Relaxed point defects in InGaSb2 (I-42d)

Each is one defect in a periodic cell, named by the atoms that it adds and removes. Nearby atoms may have rearranged, and its site needn't be the most stable one. Unless it was free, the lattice is the bulk crystal's, which may come from another functional.

One interstitial In atom (Ga12In13Sb24, charge +2, atomic moments summing to 0.6 μB), relaxed in r2SCAN+rVV10:
49
Lattice="3.1609 -9.4828 -6.28 3.1609 9.4828 -6.28 9.4828 -3.1609 6.28" pbc="T T T"
In 6.32 0.004 -12.541
In 6.311 -3.158 -9.433
Ga 9.474 0.01 -9.415
In 6.315 3.155 -9.424
Sb 7.851 -1.395 -7.879
Sb 4.714 1.464 -7.854
Sb 4.756 -4.852 -7.823
Ga 6.282 -6.314 -6.266
In 9.476 -3.041 -6.321
Ga 6.299 0.042 -6.308
In 9.452 3.181 -6.271
Ga 6.287 6.319 -6.286
In 9.555 -6.349 -6.177
Sb 4.941 -1.624 -4.755
Sb 4.88 -7.904 -4.692
Sb 14.076 -4.734 -4.698
Sb 11.219 -1.565 -4.705
Sb 7.751 1.575 -4.723
Sb 4.845 4.754 -4.728
Sb 7.744 -4.684 -4.639
In 3.104 -0.182 -3.25
Ga 12.661 -3.142 -3.162
In 9.473 0.002 -3.175
Ga 6.304 3.17 -3.213
Ga 12.643 3.141 -3.135
In 9.535 -6.357 -2.989
Ga 6.252 -3.102 -3.031
Sb 4.641 1.658 -1.67
Sb 7.972 4.723 -1.705
Sb 11.113 -4.554 -1.558
Sb 7.93 -1.709 -1.568
Sb 11.034 1.714 -1.595
Sb 11.053 -10.909 -1.511
Sb 7.852 -8.047 -1.537
Sb 4.702 -4.606 -1.549
Sb 1.538 -1.739 -1.548
Ga 9.457 -9.446 0.012
In 12.622 -6.332 0.016
Ga 9.497 -3.159 -0.018
In 6.308 -0.079 0.022
In 12.621 0.02 -0.019
Ga 9.521 3.168 -0.011
Sb 8.096 -4.778 1.525
Sb 10.916 -7.907 1.585
Sb 4.544 -1.592 1.585
Sb 10.956 -1.613 1.558
Sb 8.16 1.465 1.684
In 6.486 -3.044 2.984
Ga 9.631 -0.15 3.273

Sb in place of one Ga atom (Ga31In32Sb65, charge +2), relaxed in r2SCAN+rVV10:
128
Lattice="0 -12.6437 -12.56 -12.6437 0 -12.56 12.6437 0 -12.56" pbc="T T T"
Sb -1.677 -11.096 -33.089
Sb -4.911 -11.054 -29.83
Sb -1.435 -7.89 -29.829
Sb 1.548 -10.96 -29.699
Ga 0.001 -3.162 -28.254
In -3.217 -12.576 -28.203
Ga -0.063 -9.438 -28.196
Sb -7.91 -10.918 -26.692
Sb 4.747 -10.906 -26.681
Sb -4.736 -8.048 -26.687
Sb 1.606 -8.047 -26.686
Sb -1.583 -4.596 -26.692
Sb -1.591 -10.916 -26.644
In -6.319 -12.63 -25.128
Ga -3.177 -9.466 -25.09
Ga 3.162 -9.49 -25.099
In -0.01 -6.326 -25.129
Ga -3.168 -3.177 -25.121
Sb -10.916 -11.075 -23.585
Sb 8.046 -11.063 -23.555
Sb 4.599 -7.896 -23.554
Sb 1.748 -4.769 -23.564
Sb -1.718 -1.574 -23.585
Sb -4.594 -11.073 -23.544
Sb 1.733 -11.07 -23.539
Sb -8.046 -7.894 -23.55
Sb -1.724 -7.895 -23.542
Sb -4.592 -4.752 -23.55
Ga -9.426 -12.579 -22.016
Ga -3.157 -12.64 -21.965
In -6.308 -9.466 -21.997
In -0.003 -9.487 -21.982
In 6.312 -9.492 -21.986
Ga -9.471 -6.318 -21.975
Ga -3.167 -6.328 -21.973
Ga 3.164 -6.336 -21.966
In -0.054 -3.224 -22.049
Sb 1.688 -1.555 -20.532
Sb -7.864 -11.204 -20.404
Sb -1.569 -11.213 -20.408
Sb 4.746 -11.211 -20.41
Sb -4.744 -7.755 -20.405
Sb 1.576 -7.762 -20.409
Sb -11.068 -7.738 -20.404
Sb 7.884 -7.748 -20.427
Sb -7.895 -4.89 -20.406
Sb -1.569 -4.907 -20.403
Sb 4.769 -4.9 -20.427
Sb -4.771 -1.443 -20.407
In -3.154 -9.484 -18.854
In -9.431 -9.439 -18.894
In -3.207 -3.206 -18.893
In 3.161 -9.487 -18.843
In 9.437 -9.434 -18.794
Ga -6.32 -6.323 -18.833
Ga 0.005 -6.342 -18.827
Ga 6.326 -6.325 -18.818
In 3.217 -3.214 -18.793
Sb 0.008 -0.003 -18.837
Sb -4.875 -11.054 -17.269
Sb 1.434 -11.058 -17.271
Sb -7.746 -7.902 -17.258
Sb -1.431 -7.916 -17.269
Sb 4.886 -7.911 -17.271
Sb 1.441 -4.754 -17.268
Sb -11.205 -4.73 -17.269
Sb -4.892 -4.744 -17.258
Sb 7.763 -4.735 -17.271
Sb -7.759 -1.59 -17.27
Sb 4.918 -1.592 -17.269
Sb -1.539 -1.683 -17.141
In 3.162 -12.639 -15.712
Ga -6.309 -9.487 -15.695
Ga 0.007 -9.486 -15.694
Ga 6.313 -9.471 -15.681
In -9.481 -6.312 -15.71
In -3.156 -6.335 -15.71
In 3.176 -6.331 -15.692
In 9.472 -6.315 -15.692
Ga -6.329 -3.16 -15.695
Ga 6.337 -3.176 -15.68
Ga 0.07 -3.205 -15.637
In 3.225 -0.068 -15.643
Sb -1.589 -10.914 -14.14
Sb -4.732 -8.051 -14.129
Sb 1.588 -8.05 -14.133
Sb -7.905 -4.596 -14.128
Sb -1.599 -4.599 -14.127
Sb 4.741 -4.598 -14.127
Sb -11.048 -1.732 -14.141
Sb -4.74 -1.74 -14.123
Sb 1.597 -1.728 -14.085
Sb 7.916 -1.728 -14.132
Ga -3.155 -9.488 -12.558
Ga 3.174 -9.469 -12.561
In -6.318 -6.323 -12.569
In 0.015 -6.32 -12.569
In 6.324 -6.322 -12.563
Ga -9.483 -3.158 -12.559
In 6.327 -0.015 -12.566
Ga -3.154 -3.155 -12.54
Ga 3.183 -3.179 -12.531
In 0.003 -0.001 -12.533
Sb -1.738 -7.881 -11.003
Sb -4.59 -4.751 -10.994
Sb 1.729 -4.751 -10.984
Sb -8.038 -1.584 -10.996
Sb -1.726 -1.575 -10.978
Sb 4.6 -1.573 -10.984
In 0.063 -9.426 -9.488
Ga 9.438 -0.069 -9.457
Ga -3.154 -6.313 -9.407
In -6.304 -3.157 -9.427
In 0.009 -3.16 -9.422
In 6.313 -3.18 -9.437
Ga 3.163 -0.007 -9.406
Sb -1.57 -4.883 -7.849
Sb -4.74 -1.436 -7.849
Sb 1.575 -1.433 -7.847
Ga 0.002 -6.304 -6.267
In -3.154 -3.159 -6.281
In 3.161 -3.16 -6.293
Ga -6.296 0.001 -6.266
Ga 0.002 -0.001 -6.269
Ga 6.304 -0.004 -6.269
Sb -1.428 -1.589 -4.71
In -3.155 -0.007 -3.151
In 0.004 -0.001 -0.045

Sb in place of one In atom (Ga32In31Sb65, charge +2), relaxed in r2SCAN+rVV10:
128
Lattice="0 -12.6437 -12.56 -12.6437 0 -12.56 12.6437 0 -12.56" pbc="T T T"
Sb -1.574 -11.202 -32.938
Ga -6.314 -12.635 -31.396
Ga 0.001 -12.64 -31.365
In 3.158 -9.481 -31.395
Sb -4.884 -11.057 -29.828
Sb 1.437 -11.051 -29.822
Sb -1.429 -7.907 -29.827
In -3.154 -12.638 -28.264
Ga -6.309 -9.473 -28.259
In 3.156 -6.336 -28.271
Ga -0.003 -9.483 -28.247
Ga 6.316 -9.488 -28.249
Sb -7.887 -10.918 -26.692
Sb -1.586 -10.914 -26.689
Sb 4.727 -10.915 -26.692
Sb 1.592 -8.055 -26.692
Sb -4.732 -8.048 -26.686
Sb -1.582 -4.623 -26.694
In -6.292 -12.637 -25.131
In 0.001 -12.642 -25.129
Ga -3.155 -9.481 -25.113
Ga 3.16 -9.485 -25.107
In 0.004 -6.345 -25.129
Ga 9.45 -9.461 -25.044
Ga 3.2 -3.181 -25.045
Sb 1.729 -11.071 -23.553
Sb 4.596 -7.896 -23.554
Sb 1.729 -4.772 -23.55
Sb -4.585 -11.065 -23.549
Sb 8.011 -11.074 -23.545
Sb -10.897 -11.032 -23.515
Sb -8.056 -7.906 -23.548
Sb -1.726 -7.895 -23.549
Sb -4.586 -4.737 -23.545
Sb -1.743 -1.604 -23.51
Ga 3.16 -12.64 -21.975
In -6.31 -9.48 -21.995
In 0.005 -9.485 -21.995
In 6.308 -9.467 -21.968
In 12.585 -9.451 -21.951
Ga -3.155 -6.322 -21.975
Ga 3.173 -6.331 -21.962
Ga 9.473 -6.31 -21.962
In 0.063 -3.187 -21.951
In 6.335 -3.173 -21.969
Ga 9.468 -12.582 -21.948
Ga 3.18 -0.05 -21.947
Sb -7.899 -11.19 -20.416
Sb -1.574 -11.208 -20.42
Sb 4.748 -11.213 -20.412
Sb -11.062 -7.757 -20.41
Sb 1.572 -7.757 -20.415
Sb 7.895 -7.751 -20.407
Sb -4.749 -7.748 -20.415
Sb -7.893 -4.894 -20.416
Sb -1.578 -4.883 -20.412
Sb 4.749 -4.889 -20.407
Sb -4.739 -1.449 -20.42
Sb 1.576 -1.432 -20.38
In -3.161 -9.484 -18.865
In 3.176 -9.468 -18.863
In 9.47 -9.464 -18.831
Ga -6.321 -6.321 -18.833
Ga 0.009 -6.322 -18.831
Ga 6.323 -6.319 -18.828
Ga 12.637 -6.317 -18.829
In -3.155 -3.159 -18.837
In 3.174 -3.172 -18.833
Ga 6.319 -0.005 -18.832
Sb 1.438 -11.054 -17.3
Sb -4.888 -11.043 -17.275
Sb -7.749 -7.908 -17.272
Sb -1.445 -7.916 -17.272
Sb 4.891 -7.909 -17.271
Sb -11.195 -4.726 -17.268
Sb -4.89 -4.734 -17.274
Sb 1.431 -4.731 -17.269
Sb 7.755 -4.732 -17.269
Sb -7.749 -1.602 -17.282
Sb -1.434 -1.589 -17.265
Sb 4.887 -1.584 -17.266
In 3.195 -12.591 -15.748
Ga 0.054 -9.467 -15.716
In -3.152 -6.308 -15.713
In 3.177 -6.305 -15.724
In 9.47 -6.333 -15.72
Ga -6.31 -3.155 -15.691
Ga 0.005 -3.157 -15.688
Ga 6.314 -3.169 -15.697
Ga 12.594 -3.175 -15.712
In 9.455 -0.054 -15.741
In 3.156 -0.005 -15.703
Sb -1.638 -10.882 -14.162
Sb -7.918 -4.589 -14.15
Sb -10.998 -1.76 -14.164
Sb -4.719 -8.054 -14.149
Sb 1.586 -8.016 -14.14
Sb -1.591 -4.586 -14.134
Sb 4.735 -4.593 -14.126
Sb -4.726 -1.727 -14.133
Sb 1.587 -1.727 -14.128
Sb 7.891 -1.726 -14.128
Ga 3.174 -9.458 -12.612
In -6.319 -6.322 -12.557
In -0.002 -6.296 -12.571
In 6.323 -6.321 -12.574
Ga 3.157 -3.16 -12.553
Ga 9.474 -3.183 -12.603
In 6.293 -0.005 -12.571
Ga -3.159 -3.157 -12.548
Sb -1.726 -7.866 -10.99
Sb -4.594 -4.745 -10.993
Sb 1.729 -4.747 -10.99
Sb -8.012 -1.564 -10.984
Sb -1.726 -1.571 -10.993
Sb 4.588 -1.577 -10.988
Ga 3.158 -6.321 -9.417
In -0.004 -3.159 -9.436
In 6.312 -3.161 -9.432
Ga -3.158 -0.004 -9.416
Sb -1.571 -4.884 -7.853
Sb -4.747 -1.428 -7.851
Sb 1.574 -1.436 -7.861
In -3.174 -3.171 -6.301
In 3.161 -3.159 -6.306
Ga 0.001 0.001 -6.297
Sb -1.434 -1.588 -4.737
Sb 0.004 0 -0.019

Ga in place of one Sb atom (Ga33In32Sb63, charge -2), relaxed in r2SCAN+rVV10:
128
Lattice="0 -12.6437 -12.56 -12.6437 0 -12.56 12.6437 0 -12.56" pbc="T T T"
Sb -1.541 -11.179 -33.009
In -3.144 -9.505 -31.431
Sb 1.434 -11.056 -29.854
Sb -4.886 -11.05 -29.838
Sb -1.437 -7.911 -29.84
In 3.154 -12.641 -28.281
Ga 0.001 -9.49 -28.263
Ga -6.334 -9.506 -28.245
Sb -7.941 -10.877 -26.671
Sb -1.592 -10.918 -26.692
Sb 4.734 -10.921 -26.693
Sb -4.743 -8.05 -26.694
Sb 1.583 -8.049 -26.693
Sb -1.592 -4.594 -26.694
In 6.331 -12.641 -25.124
Ga -3.176 -9.491 -25.107
Ga 3.161 -9.482 -25.112
In -6.335 -6.332 -25.11
In 0.001 -6.314 -25.125
Ga -3.157 -3.154 -25.1
In -12.491 -12.513 -24.955
Ga -9.602 -9.611 -24.989
Ga -10.866 -11.077 -23.558
Sb -4.622 -11.078 -23.554
Sb 1.724 -11.072 -23.55
Sb 8.062 -11.072 -23.55
Sb -8.075 -7.906 -23.582
Sb -1.73 -7.898 -23.553
Sb -4.595 -4.75 -23.554
Sb 1.723 -4.734 -23.55
Sb -1.713 -1.546 -23.592
Sb 4.596 -7.895 -23.548
In -12.483 -9.632 -22.153
Ga -9.61 -12.508 -22.082
In -6.366 -9.482 -21.99
In -0.005 -9.484 -21.984
In 6.331 -9.487 -21.991
Ga -9.48 -6.351 -21.963
Ga -3.167 -6.323 -21.968
Ga 3.156 -6.314 -21.975
In -6.32 -3.167 -21.98
In -0.015 -3.126 -21.99
Ga -3.132 -0.008 -21.967
Sb -7.913 -11.245 -20.434
Sb -1.578 -11.214 -20.41
Sb 4.747 -11.207 -20.409
Sb -11.114 -7.782 -20.45
Sb -4.76 -7.766 -20.418
Sb 1.574 -7.757 -20.409
Sb 7.899 -7.756 -20.409
Sb -7.901 -4.89 -20.408
Sb -1.571 -4.887 -20.417
Sb 4.749 -4.882 -20.412
Sb -4.749 -1.429 -20.412
Sb 1.592 -1.412 -20.436
In -9.483 -9.479 -18.9
In 3.138 -3.148 -18.868
Ga -0.011 -0.007 -18.862
Ga -6.331 -12.625 -18.837
Ga 0.001 -12.64 -18.818
In -3.168 -9.479 -18.846
In 3.155 -9.487 -18.836
Ga -12.624 -6.336 -18.844
Ga -6.326 -6.327 -18.829
Ga -0.008 -6.322 -18.827
Ga 6.317 -6.325 -18.835
In -3.163 -3.162 -18.849
Ga -6.324 -0.006 -18.825
Sb -4.881 -11.064 -17.265
Sb 1.433 -11.055 -17.251
Sb -7.767 -7.922 -17.277
Sb -1.432 -7.919 -17.265
Sb 4.889 -7.909 -17.267
Sb -11.218 -4.735 -17.271
Sb -4.89 -4.736 -17.267
Sb 1.437 -4.736 -17.272
Sb 7.756 -4.735 -17.272
Sb -7.77 -1.58 -17.26
Sb -1.434 -1.586 -17.27
Sb 4.885 -1.59 -17.281
In -3.145 -12.628 -15.687
Ga -6.316 -9.48 -15.694
Ga -0.01 -9.484 -15.654
In -9.48 -6.32 -15.714
In -3.162 -6.326 -15.703
In 3.139 -6.337 -15.697
In 9.483 -6.329 -15.706
Ga -12.627 -3.154 -15.68
Ga -6.329 -3.162 -15.689
Ga -0.006 -3.167 -15.693
Ga 6.314 -3.16 -15.694
In -9.488 -0.005 -15.661
In -3.171 -0.007 -15.711
Sb -1.554 -10.962 -14.091
Sb -4.73 -8.057 -14.12
Sb 1.619 -8.079 -14.11
Sb -7.92 -4.593 -14.122
Sb -1.583 -4.603 -14.121
Sb 4.732 -4.603 -14.134
Sb -11.108 -1.699 -14.098
Sb -4.746 -1.722 -14.123
Sb 1.589 -1.728 -14.132
Sb 7.908 -1.731 -14.135
In -0.009 -6.366 -12.571
In -6.319 -6.318 -12.572
Ga -3.168 -3.165 -12.553
Ga -9.488 -3.125 -12.555
In -6.374 -0.004 -12.576
In -0.005 -0.004 -12.57
Ga -3.124 -9.481 -12.55
Ga 3.155 -3.174 -12.548
Sb -4.595 -4.751 -10.983
Sb 1.724 -4.771 -10.993
Sb -1.729 -1.575 -10.987
Sb 4.596 -1.577 -10.993
Sb -8.09 -1.543 -10.956
Sb -1.694 -7.932 -10.945
In -6.344 -3.15 -9.461
Ga -3.15 -6.338 -9.428
In 0.001 -3.177 -9.433
Ga -3.178 -0.001 -9.413
Ga 3.161 -0.005 -9.409
Sb -4.764 -1.442 -7.851
Sb -1.575 -4.896 -7.849
Sb 1.566 -1.438 -7.85
In -3.16 -3.159 -6.295
In 3.161 -3.165 -6.281
Sb -1.439 -1.593 -4.706

In in place of one Sb atom (Ga32In33Sb63, charge -2), relaxed in r2SCAN+rVV10:
128
Lattice="0 -12.6437 -12.56 -12.6437 0 -12.56 12.6437 0 -12.56" pbc="T T T"
Sb -1.565 -11.185 -32.988
Sb 1.433 -11.053 -29.851
Sb -4.884 -11.052 -29.843
Sb -1.437 -7.909 -29.841
In 3.155 -12.639 -28.283
Ga -6.32 -9.508 -28.257
Ga -0.001 -9.487 -28.262
In -9.492 -12.641 -28.226
Sb -7.922 -10.874 -26.693
Sb -1.595 -10.916 -26.693
Sb 4.733 -10.918 -26.694
Sb -4.742 -8.05 -26.696
Sb 1.583 -8.047 -26.694
Sb -1.594 -4.59 -26.696
In -6.375 -12.64 -25.133
In 6.33 -12.638 -25.126
Ga -9.535 -9.521 -25.065
Ga -3.176 -9.488 -25.108
Ga 3.161 -9.479 -25.112
In -0.003 -6.312 -25.128
Ga -3.169 -3.163 -25.101
In -12.575 -12.57 -25.031
In -10.862 -11.077 -23.56
Sb -4.619 -11.076 -23.553
Sb 1.723 -11.07 -23.552
Sb 8.06 -11.067 -23.553
Sb -8.049 -7.874 -23.58
Sb -1.732 -7.895 -23.552
Sb 1.719 -4.733 -23.553
Sb -1.743 -1.56 -23.589
Sb 4.594 -7.889 -23.55
Sb -4.594 -4.749 -23.549
In -12.563 -9.562 -22.083
Ga -9.541 -12.585 -21.998
In -6.365 -9.484 -21.992
In -0.006 -9.481 -21.986
In 6.33 -9.481 -21.994
Ga -9.482 -6.345 -21.962
Ga -3.168 -6.321 -21.964
Ga 3.155 -6.309 -21.974
In -6.323 -3.165 -21.981
In -0.015 -3.118 -22
Ga -3.142 -0.004 -21.966
Sb -7.888 -11.244 -20.405
Sb -1.578 -11.211 -20.41
Sb 4.748 -11.203 -20.411
Sb -11.111 -7.762 -20.428
Sb -4.763 -7.764 -20.418
Sb 1.571 -7.753 -20.41
Sb 7.9 -7.752 -20.413
Sb -7.901 -4.887 -20.406
Sb -1.571 -4.877 -20.424
Sb 4.752 -4.879 -20.412
Sb -4.753 -1.43 -20.411
Sb 1.588 -1.438 -20.406
In -9.485 -9.48 -18.896
In 9.49 -9.5 -18.864
In 3.142 -3.161 -18.852
Ga -0.012 -0.005 -18.856
Ga -6.314 -12.624 -18.819
Ga -0.001 -12.639 -18.819
In -3.167 -9.475 -18.848
In 3.156 -9.481 -18.839
Ga -12.623 -6.324 -18.832
Ga -6.326 -6.323 -18.827
Ga -0.012 -6.314 -18.833
Ga 6.318 -6.326 -18.837
In -3.164 -3.16 -18.85
Ga -6.326 -0.004 -18.826
Sb -4.878 -11.053 -17.262
Sb 1.432 -11.05 -17.257
Sb -7.767 -7.919 -17.278
Sb -1.435 -7.91 -17.27
Sb 4.892 -7.91 -17.268
Sb -11.215 -4.732 -17.271
Sb -4.891 -4.732 -17.267
Sb 1.427 -4.732 -17.274
Sb 7.755 -4.732 -17.273
Sb -7.771 -1.577 -17.26
Sb -1.438 -1.585 -17.269
Sb 4.887 -1.589 -17.28
In -3.154 -12.625 -15.698
Ga -6.318 -9.475 -15.693
Ga -0.007 -9.473 -15.666
In -9.481 -6.319 -15.715
In -3.164 -6.321 -15.705
In 3.144 -6.317 -15.72
In 9.483 -6.328 -15.707
Ga -12.626 -3.161 -15.69
Ga -6.331 -3.159 -15.689
Ga -0.01 -3.164 -15.691
Ga 6.314 -3.156 -15.691
In -3.173 -0.005 -15.711
Sb -1.577 -10.941 -14.122
Sb -4.733 -8.05 -14.122
Sb 1.617 -8.043 -14.14
Sb -7.923 -4.588 -14.125
Sb -1.586 -4.6 -14.121
Sb 4.733 -4.599 -14.137
Sb -11.105 -1.711 -14.12
Sb -4.749 -1.717 -14.123
Sb 1.588 -1.726 -14.134
Sb 7.91 -1.727 -14.135
Ga -3.129 -9.474 -12.551
In -0.004 -6.357 -12.57
In -6.322 -6.312 -12.575
In 6.325 -6.315 -12.555
Ga -3.17 -3.16 -12.556
Ga -9.493 -3.124 -12.556
In -0.006 -0.002 -12.572
Ga 3.157 -3.169 -12.55
Sb -1.717 -7.903 -10.955
Sb 1.726 -4.764 -10.992
Sb -4.596 -4.747 -10.99
Sb -8.07 -1.562 -10.958
Sb -1.731 -1.572 -10.988
Sb 4.596 -1.573 -10.993
In -6.332 -3.158 -9.463
Ga -3.16 -6.32 -9.43
In 0 -3.172 -9.433
Ga -3.178 0 -9.411
Ga 3.161 0 -9.409
Sb -1.573 -4.896 -7.85
Sb -4.765 -1.441 -7.851
Sb 1.566 -1.434 -7.851
In -3.159 -3.157 -6.298
In 3.161 -3.159 -6.282
Sb -1.439 -1.592 -4.705
